Relaxed structures: Pm-3m BaZrO3(110) on F-43m CdSe(110)

1 cell of BaZrO3(110) on 1 of CdSe(110), with [001] along [1-10]; the film is strained by +3.0% and +3.0% in the plane and −1.8% along its normal. The learned potential PET-MAD placed the film on the substrate, for up to three pairs of terminations. DFT then relaxed up to 6 Å on each side of the interface, with the rest of the substrate held and the rest of the film rigid, and the same atoms of each slab alone.

The interface (7 Ba, 11 Cd, 21 O, 11 Se and 7 Zr atoms), relaxed in r2SCAN+rVV10:
57
Lattice="4.3211 0 0 0 6.1109 0 0 0 56" pbc="T T F"
Se 2.166 1.693 6.642
Cd 0.005 0.479 7.374
Cd 2.165 3.071 8.867
Se 0.004 4.598 9.036
Se 2.165 1.574 11.104
Cd 0.005 0.041 11.193
Cd 2.161 3.055 13.299
Se 0 4.583 13.299
Cd 0 0 15.459
Se 2.161 1.528 15.459
Cd 2.161 3.055 17.62
Se 0 4.583 17.62
Cd 0 0 19.78
Se 2.161 1.528 19.78
Cd 2.161 3.055 21.941
Se 0 4.583 21.941
Cd 4.32 0.035 24.064
Se 2.158 1.546 24.11
Se 4.289 4.584 26.2
Cd 2.115 3.093 26.265
Cd 0.228 6.098 28.305
Se 2.363 1.641 28.44
O 1.623 4.826 29.648
Ba 4.132 3.273 30.764
Zr 1.986 0.133 30.959
O 4.079 0.311 31.006
O 1.883 1.978 32.134
O 1.977 4.969 32.488
Ba 4.123 0.185 33.816
Zr 1.951 3.259 33.762
O 4.096 3.281 33.782
O 1.94 1.748 35.228
O 1.94 4.804 35.228
Zr 1.94 0.22 36.684
O 4.1 0.22 36.684
Ba 4.1 3.276 36.684
O 1.94 1.748 38.141
O 1.94 4.804 38.141
Ba 4.1 0.22 39.597
Zr 1.94 3.276 39.597
O 4.1 3.276 39.597
O 1.94 1.748 41.054
O 1.94 4.804 41.054
Zr 1.94 0.22 42.51
O 4.1 0.22 42.51
Ba 4.1 3.276 42.51
O 1.94 1.748 43.967
O 1.94 4.804 43.967
Ba 4.103 0.211 45.385
Zr 1.941 3.244 45.441
O 4.101 3.282 45.437
O 1.943 5.039 46.641
O 1.938 2 47.09
Zr 1.942 0.008 48.271
O 4.102 0.344 48.31
Ba 4.099 3.284 48.404
O 1.94 4.549 49.365

The strained slab of Pm-3m BaZrO3(110) alone (7 Ba, 21 O and 7 Zr atoms), relaxed in r2SCAN+rVV10:
35
Lattice="4.3211 0 0 0 6.1109 0 0 0 33.6" pbc="T T F"
O 1.934 4.595 7.035
Ba 4.093 3.315 7.991
Zr 1.933 0.045 8.136
O 4.095 0.373 8.106
O 1.934 2.038 9.305
O 1.934 5.066 9.758
Ba 4.094 0.227 11.016
Zr 1.934 3.273 10.959
O 4.094 3.317 10.963
O 1.934 1.778 12.43
O 1.934 4.833 12.43
Zr 1.934 0.25 13.886
O 4.094 0.25 13.886
Ba 4.094 3.305 13.886
O 1.934 1.778 15.343
O 1.934 4.833 15.343
Ba 4.094 0.25 16.799
Zr 1.934 3.305 16.799
O 4.094 3.305 16.799
O 1.934 1.778 18.256
O 1.934 4.833 18.256
Zr 1.934 0.25 19.712
O 4.094 0.25 19.712
Ba 4.094 3.305 19.712
O 1.934 1.778 21.169
O 1.934 4.833 21.169
Ba 4.097 0.24 22.587
Zr 1.935 3.274 22.643
O 4.095 3.311 22.639
O 1.937 5.068 23.843
O 1.933 2.029 24.291
Zr 1.936 0.037 25.473
O 4.096 0.373 25.512
Ba 4.094 3.313 25.606
O 1.934 4.578 26.567
